Relaxed point defects in ThRhSi3 (I4mm)

Each is one defect in a periodic cell, named by the atoms that it adds and removes. Nearby atoms may have rearranged, and its site needn't be the most stable one. Unless it was free, the lattice is the bulk crystal's, which may come from another functional.

One interstitial H atom (HRh2Si6Th2), relaxed in r2SCAN with the lattice free:
11
Lattice="2.1182 -2.0867 -4.8011 0.0052 0.1895 -9.6816 4.2651 4.7651 -19.4468" pbc="T T T"
Si 4.264 2.785 -26.736
Si 4.326 0.668 -23.327
Si 4.34 2.69 -21.897
Th 4.281 0.459 -19.321
Rh 4.327 0.455 -16.008
Si 2.24 0.325 -12.185
Rh 2.217 -1.855 -11.106
Th 0.162 0.195 -9.56
H 2.214 0.849 -8.597
Si 2.215 -0.262 -7.164
Si 0.094 0.022 -3.933
